Relaxed structures from a DFT study of the etch step (*Ge)2(*GeBr)GeBr + HBr(g) → (*Ge)(*GeBr)GeBr2 + *GeH (HBr breaking the Ge-Ge back bond) on Ge(100)-(2×1), with one Br on each dimer atom

They can include metastable forms, forms that only their symmetry keeps from distorting, and reference structures, such as a clean host or a free molecule. Many lattices were held, and may come from another functional. Learned potentials proposed many of the starting structures, and made any amorphous part.

A slab (9 Br, 56 Ge and 17 H atoms), relaxed in r2SCAN+rVV10 with the first 32 atoms held:
82
Lattice="11.3135 0 0 0 11.3135 0 0 0 27.5" pbc="T T F"
H 3.677 0.849 6.007
H 9.331 0.846 6
H 4.808 1.98 6.007
H 10.467 1.982 6
H 0.846 3.674 6
H 6.505 3.677 6.007
H 1.982 4.811 6
H 7.637 4.808 6.007
H 3.674 6.503 6
H 9.334 6.505 6.007
H 4.811 7.639 6
H 10.465 7.637 6.007
H 0.849 9.334 6.007
H 6.503 9.331 6
H 1.98 10.465 6.007
H 7.639 10.467 6
Ge 2.828 0 6.937
Ge 8.485 0 6.937
Ge 0 2.828 6.937
Ge 5.657 2.828 6.937
Ge 2.828 5.657 6.937
Ge 8.485 5.657 6.937
Ge 0 8.485 6.937
Ge 5.657 8.485 6.937
Ge 1.414 1.414 8.352
Ge 7.071 1.414 8.352
Ge 4.243 4.243 8.352
Ge 9.899 4.243 8.352
Ge 1.414 7.071 8.352
Ge 7.071 7.071 8.352
Ge 4.243 9.899 8.352
Ge 9.899 9.899 8.352
Ge 11.3 0.015 9.76
Ge 2.815 2.841 9.763
Ge 8.499 2.816 9.765
Ge 0.015 5.641 9.76
Ge 5.636 5.686 9.763
Ge 2.855 8.466 9.765
Ge 8.458 8.504 9.763
Ge 5.676 11.286 9.764
Ge 4.244 1.402 11.107
Ge 7.067 4.258 11.107
Ge 9.884 7.069 11.104
Ge 1.432 9.904 11.105
Ge 9.889 1.403 11.234
Ge 1.428 4.253 11.234
Ge 4.267 7.095 11.266
Ge 7.045 9.87 11.264
Ge 5.655 2.831 12.471
Ge 8.452 5.687 12.509
Ge 0.004 8.483 12.456
Ge 2.862 11.286 12.51
Ge 0.005 2.826 12.651
Ge 2.855 5.669 12.691
Ge 8.462 11.293 12.685
Ge 5.655 8.483 12.803
Ge 1.472 1.37 13.966
Ge 6.998 1.457 14.002
Ge 4.319 4.193 14.016
Ge 9.847 4.285 13.954
Ge 1.372 7.139 13.995
Ge 9.956 9.836 13.991
Ge 7.118 6.992 14.163
Ge 4.184 9.968 14.158
Ge 3.302 2.35 15.248
Ge 8.027 3.291 15.231
Ge 10.851 6.108 15.226
Ge 0.482 10.849 15.229
Ge 5.114 0.616 15.331
Ge 6.215 5.019 15.336
Ge 9.118 7.917 15.261
Ge 2.207 9.036 15.301
Br 5.499 8.43 16.835
H 6.924 8.555 17.163
Br 11.279 0.13 17.393
Br 8.706 2.751 17.364
Br 2.633 2.873 17.388
Br -0.001 5.5 17.398
Br 2.259 8.475 17.546
Br 8.976 8.473 17.545
Br 5.675 0.539 17.569
Br 5.715 5.038 17.589

A slab (9 Br, 56 Ge and 17 H atoms), relaxed in r2SCAN+rVV10 with the first 32 atoms held:
82
Lattice="11.3135 0 0 0 11.3135 0 0 0 27.5" pbc="T T F"
H 3.677 0.849 6.007
H 9.331 0.846 6
H 4.808 1.98 6.007
H 10.467 1.982 6
H 0.846 3.674 6
H 6.505 3.677 6.007
H 1.982 4.811 6
H 7.637 4.808 6.007
H 3.674 6.503 6
H 9.334 6.505 6.007
H 4.811 7.639 6
H 10.465 7.637 6.007
H 0.849 9.334 6.007
H 6.503 9.331 6
H 1.98 10.465 6.007
H 7.639 10.467 6
Ge 2.828 0 6.937
Ge 8.485 0 6.937
Ge 0 2.828 6.937
Ge 5.657 2.828 6.937
Ge 2.828 5.657 6.937
Ge 8.485 5.657 6.937
Ge 0 8.485 6.937
Ge 5.657 8.485 6.937
Ge 1.414 1.414 8.352
Ge 7.071 1.414 8.352
Ge 4.243 4.243 8.352
Ge 9.899 4.243 8.352
Ge 1.414 7.071 8.352
Ge 7.071 7.071 8.352
Ge 4.243 9.899 8.352
Ge 9.899 9.899 8.352
Ge 11.294 0.02 9.762
Ge 2.812 2.845 9.765
Ge 8.505 2.809 9.764
Ge 0.022 5.635 9.762
Ge 5.637 5.677 9.762
Ge 2.847 8.466 9.765
Ge 8.468 8.502 9.764
Ge 5.678 11.292 9.762
Ge 4.245 1.411 11.106
Ge 7.071 4.244 11.103
Ge 9.905 7.071 11.103
Ge 1.415 9.902 11.105
Ge 9.901 1.415 11.253
Ge 1.416 4.241 11.253
Ge 4.243 7.069 11.253
Ge 7.074 9.899 11.253
Ge 5.663 2.825 12.482
Ge 8.489 5.655 12.479
Ge 0.003 8.485 12.482
Ge 2.832 11.311 12.486
Ge 0.004 2.827 12.712
Ge 2.831 5.654 12.713
Ge 5.659 8.483 12.71
Ge 8.491 11.311 12.712
Ge 1.478 1.35 14.03
Ge 7.015 1.474 14.029
Ge 4.312 4.178 14.025
Ge 9.843 4.307 14.027
Ge 7.136 7.004 14.022
Ge 1.356 7.134 14.028
Ge 9.966 9.836 14.031
Ge 4.184 9.958 14.032
Ge 5.142 0.518 15.287
Ge 3.359 2.304 15.278
Ge 7.972 3.348 15.283
Ge 6.187 5.13 15.282
Ge 10.796 6.178 15.29
Ge 9.008 7.959 15.28
Ge 2.312 9.003 15.291
Ge 0.528 10.788 15.293
Br 5.667 0.002 17.471
Br 11.309 0.005 17.471
Br 2.81 2.837 17.459
Br 8.51 2.819 17.46
Br 0.016 5.657 17.471
Br 5.656 5.663 17.463
Br 2.842 8.457 17.467
Br 8.455 8.498 17.451
H 3.034 5.41 18.788
Br 2.812 5.722 20.161

A slab (9 Br, 56 Ge and 17 H atoms), relaxed in r2SCAN+rVV10 with the first 32 atoms held:
82
Lattice="11.3135 0 0 0 11.3135 0 0 0 27.5" pbc="T T F"
H 3.677 0.849 6.007
H 9.331 0.846 6
H 4.808 1.98 6.007
H 10.467 1.982 6
H 0.846 3.674 6
H 6.505 3.677 6.007
H 1.982 4.811 6
H 7.637 4.808 6.007
H 3.674 6.503 6
H 9.334 6.505 6.007
H 4.811 7.639 6
H 10.465 7.637 6.007
H 0.849 9.334 6.007
H 6.503 9.331 6
H 1.98 10.465 6.007
H 7.639 10.467 6
Ge 2.828 0 6.937
Ge 8.485 0 6.937
Ge 0 2.828 6.937
Ge 5.657 2.828 6.937
Ge 2.828 5.657 6.937
Ge 8.485 5.657 6.937
Ge 0 8.485 6.937
Ge 5.657 8.485 6.937
Ge 1.414 1.414 8.352
Ge 7.071 1.414 8.352
Ge 4.243 4.243 8.352
Ge 9.899 4.243 8.352
Ge 1.414 7.071 8.352
Ge 7.071 7.071 8.352
Ge 4.243 9.899 8.352
Ge 9.899 9.899 8.352
Ge 11.293 0.021 9.762
Ge 2.812 2.845 9.764
Ge 8.505 2.809 9.763
Ge 0.023 5.635 9.76
Ge 5.637 5.677 9.762
Ge 2.847 8.467 9.764
Ge 8.469 8.502 9.764
Ge 5.679 11.292 9.762
Ge 4.245 1.411 11.104
Ge 7.072 4.244 11.102
Ge 9.907 7.07 11.103
Ge 1.416 9.904 11.104
Ge 9.9 1.416 11.254
Ge 1.417 4.241 11.252
Ge 4.244 7.071 11.253
Ge 7.075 9.9 11.252
Ge 5.661 2.826 12.48
Ge 8.49 5.656 12.477
Ge 0.006 8.485 12.481
Ge 2.832 11.312 12.485
Ge 0.004 2.828 12.712
Ge 2.832 5.654 12.711
Ge 5.663 8.483 12.71
Ge 8.49 11.312 12.712
Ge 1.479 1.352 14.03
Ge 7.013 1.474 14.029
Ge 4.313 4.179 14.023
Ge 9.843 4.308 14.027
Ge 7.139 7.002 14.02
Ge 1.357 7.132 14.029
Ge 9.968 9.837 14.028
Ge 4.188 9.96 14.03
Ge 5.138 0.524 15.289
Ge 3.355 2.31 15.282
Ge 7.969 3.35 15.281
Ge 6.184 5.132 15.283
Ge 10.794 6.182 15.289
Ge 9.006 7.964 15.279
Ge 2.313 9.005 15.286
Ge 0.529 10.789 15.289
Br 5.646 5.691 17.45
Br 8.431 8.505 17.443
Br 5.672 0.002 17.472
Br 11.301 0.004 17.467
Br 8.509 2.814 17.457
Br 2.812 2.854 17.456
Br 0.008 5.658 17.472
Br 2.849 8.468 17.465
Br 5.489 8.634 20.083
H 6.075 8.044 21.237

A slab (9 Br, 56 Ge and 17 H atoms), relaxed in r2SCAN+rVV10 with the first 32 atoms held:
82
Lattice="11.3135 0 0 0 11.3135 0 0 0 27.5" pbc="T T F"
H 3.677 0.849 6.007
H 9.331 0.846 6
H 4.808 1.98 6.007
H 10.467 1.982 6
H 0.846 3.674 6
H 6.505 3.677 6.007
H 1.982 4.811 6
H 7.637 4.808 6.007
H 3.674 6.503 6
H 9.334 6.505 6.007
H 4.811 7.639 6
H 10.465 7.637 6.007
H 0.849 9.334 6.007
H 6.503 9.331 6
H 1.98 10.465 6.007
H 7.639 10.467 6
Ge 2.828 0 6.937
Ge 8.485 0 6.937
Ge 0 2.828 6.937
Ge 5.657 2.828 6.937
Ge 2.828 5.657 6.937
Ge 8.485 5.657 6.937
Ge 0 8.485 6.937
Ge 5.657 8.485 6.937
Ge 1.414 1.414 8.352
Ge 7.071 1.414 8.352
Ge 4.243 4.243 8.352
Ge 9.899 4.243 8.352
Ge 1.414 7.071 8.352
Ge 7.071 7.071 8.352
Ge 4.243 9.899 8.352
Ge 9.899 9.899 8.352
Ge 11.294 0.02 9.762
Ge 2.812 2.845 9.765
Ge 8.504 2.81 9.763
Ge 0.021 5.636 9.761
Ge 5.636 5.678 9.761
Ge 2.847 8.467 9.765
Ge 8.466 8.503 9.763
Ge 5.678 11.292 9.761
Ge 4.245 1.409 11.105
Ge 7.07 4.243 11.101
Ge 9.898 7.067 11.101
Ge 1.411 9.897 11.104
Ge 9.902 1.415 11.251
Ge 1.418 4.244 11.251
Ge 4.245 7.072 11.252
Ge 7.073 9.899 11.253
Ge 5.659 2.826 12.48
Ge 8.485 5.654 12.48
Ge 11.311 8.481 12.48
Ge 2.827 11.31 12.482
Ge 8.488 0 12.709
Ge 0.003 2.829 12.709
Ge 2.83 5.658 12.711
Ge 5.66 8.483 12.713
Ge 1.475 1.349 14.027
Ge 7.01 1.473 14.026
Ge 4.306 4.177 14.022
Ge 9.838 4.303 14.025
Ge 7.134 7.002 14.025
Ge 1.35 7.132 14.026
Ge 9.959 9.832 14.027
Ge 4.178 9.955 14.028
Ge 5.136 0.516 15.282
Ge 3.354 2.303 15.278
Ge 7.966 3.346 15.281
Ge 6.18 5.127 15.277
Ge 10.79 6.176 15.285
Ge 9.004 7.958 15.284
Ge 2.304 9.003 15.287
Ge 0.519 10.788 15.286
Br 11.295 0.013 17.461
Br 2.812 2.839 17.46
Br 8.493 2.816 17.459
Br 0.014 5.646 17.463
Br 5.651 5.664 17.46
Br 2.829 8.45 17.463
Br 8.469 8.491 17.461
Br 5.67 11.293 17.458
H 3.029 5.45 18.839
Br 2.806 5.737 20.217

A slab (9 Br, 56 Ge and 17 H atoms), relaxed in r2SCAN+rVV10 with the first 32 atoms held:
82
Lattice="11.3135 0 0 0 11.3135 0 0 0 27.5" pbc="T T F"
H 3.677 0.849 6.007
H 9.331 0.846 6
H 4.808 1.98 6.007
H 10.467 1.982 6
H 0.846 3.674 6
H 6.505 3.677 6.007
H 1.982 4.811 6
H 7.637 4.808 6.007
H 3.674 6.503 6
H 9.334 6.505 6.007
H 4.811 7.639 6
H 10.465 7.637 6.007
H 0.849 9.334 6.007
H 6.503 9.331 6
H 1.98 10.465 6.007
H 7.639 10.467 6
Ge 2.828 0 6.937
Ge 8.485 0 6.937
Ge 0 2.828 6.937
Ge 5.657 2.828 6.937
Ge 2.828 5.657 6.937
Ge 8.485 5.657 6.937
Ge 0 8.485 6.937
Ge 5.657 8.485 6.937
Ge 1.414 1.414 8.352
Ge 7.071 1.414 8.352
Ge 4.243 4.243 8.352
Ge 9.899 4.243 8.352
Ge 1.414 7.071 8.352
Ge 7.071 7.071 8.352
Ge 4.243 9.899 8.352
Ge 9.899 9.899 8.352
Ge 8.468 8.506 9.75
Ge 5.665 0.014 9.758
Ge 11.284 0.021 9.763
Ge 2.815 2.845 9.769
Ge 8.492 2.813 9.768
Ge 0.045 5.625 9.775
Ge 5.632 5.671 9.77
Ge 2.852 8.444 9.755
Ge 4.245 1.44 11.14
Ge 7.052 4.234 11.126
Ge 9.907 7.069 11.08
Ge 1.408 9.875 11.068
Ge 7.089 9.946 11.2
Ge 9.887 1.425 11.256
Ge 1.45 4.227 11.293
Ge 4.244 7.061 11.269
Ge 2.8 11.289 12.437
Ge 8.485 5.673 12.454
Ge 0.003 8.471 12.466
Ge 5.664 2.839 12.57
Ge 5.664 8.564 12.615
Ge 11.295 2.827 12.723
Ge 8.484 11.31 12.721
Ge 2.88 5.626 12.8
Ge 7.134 7.112 13.886
Ge 1.414 1.265 13.98
Ge 9.808 4.33 14.018
Ge 1.321 7.09 14.02
Ge 9.959 9.811 14.019
Ge 4.163 9.956 13.969
Ge 6.981 1.421 14.079
Ge 4.33 4.111 14.213
H 6.139 6.118 14.506
Ge 2.327 8.935 15.224
Ge 5.066 0.452 15.338
Ge 3.209 2.224 15.285
Ge 8.096 3.197 15.344
Ge 10.733 6.192 15.31
Ge 8.965 7.978 15.273
Ge 0.546 10.703 15.303
Ge 6.019 4.395 16.125
Br 9.194 2.233 17.132
Br 2.083 3.086 17.12
Br 6.153 6.386 17.294
Br 5.625 10.778 17.348
Br 2.831 8.208 17.355
Br 8.698 8.773 17.423
Br 11.038 5.76 17.555
Br 0.353 11.081 17.573
Br 5.536 2.957 17.889

A slab (9 Br, 56 Ge and 17 H atoms), relaxed in r2SCAN+rVV10 with the first 32 atoms held:
82
Lattice="11.3135 0 0 0 11.3135 0 0 0 27.5" pbc="T T F"
H 3.677 0.848 6.007
H 9.331 0.846 6
H 4.808 1.98 6.007
H 10.467 1.982 6
H 0.846 3.674 6
H 6.505 3.677 6.007
H 1.982 4.811 6
H 7.637 4.808 6.007
H 3.674 6.503 6
H 9.334 6.505 6.007
H 4.811 7.639 6
H 10.465 7.637 6.007
H 0.848 9.334 6.007
H 6.503 9.331 6
H 1.98 10.465 6.007
H 7.639 10.467 6
Ge 2.828 0 6.937
Ge 8.485 0 6.937
Ge 0 2.828 6.937
Ge 5.657 2.828 6.937
Ge 2.828 5.657 6.937
Ge 8.485 5.657 6.937
Ge 0 8.485 6.937
Ge 5.657 8.485 6.937
Ge 1.414 1.414 8.352
Ge 7.071 1.414 8.352
Ge 4.243 4.243 8.352
Ge 9.899 4.243 8.352
Ge 1.414 7.071 8.352
Ge 7.071 7.071 8.352
Ge 4.243 9.899 8.352
Ge 9.899 9.899 8.352
Ge 11.292 0.029 9.764
Ge 2.805 2.847 9.751
Ge 8.499 2.822 9.77
Ge 11.3 5.649 9.76
Ge 5.642 5.681 9.77
Ge 2.869 8.461 9.758
Ge 8.468 8.498 9.77
Ge 5.687 11.268 9.774
Ge 4.24 1.401 11.077
Ge 7.076 4.261 11.128
Ge 9.873 7.069 11.143
Ge 1.435 9.903 11.073
Ge 1.369 4.23 11.206
Ge 9.891 1.428 11.257
Ge 4.256 7.071 11.271
Ge 7.085 9.863 11.294
Ge 5.638 2.821 12.446
Ge 0.024 8.511 12.448
Ge 2.842 11.306 12.469
Ge 8.475 5.65 12.573
Ge 2.755 5.654 12.623
Ge 8.487 0.017 12.72
Ge 0.003 2.831 12.723
Ge 5.69 8.431 12.805
Ge 4.208 4.17 13.884
Ge 1.504 1.357 14.018
Ge 6.981 1.5 14.012
Ge 1.359 7.148 13.983
Ge 10.045 9.901 13.987
Ge 4.22 9.985 14.025
Ge 9.885 4.328 14.087
Ge 7.211 6.987 14.218
H 5.225 5.148 14.493
Ge 2.37 8.993 15.239
Ge 5.125 0.57 15.308
Ge 3.342 2.343 15.274
Ge 8.097 3.217 15.346
Ge 10.859 6.24 15.345
Ge 9.098 8.103 15.299
Ge 0.606 10.778 15.304
Ge 6.898 5.302 16.119
Br 9.047 2.115 17.138
Br 8.277 9.202 17.165
Br 4.891 5.267 17.268
Br 2.574 2.628 17.43
Br 0.528 5.686 17.36
Br 3.066 8.522 17.387
Br 5.567 0.246 17.548
Br 0.232 11.005 17.569
Br 8.334 5.748 17.897
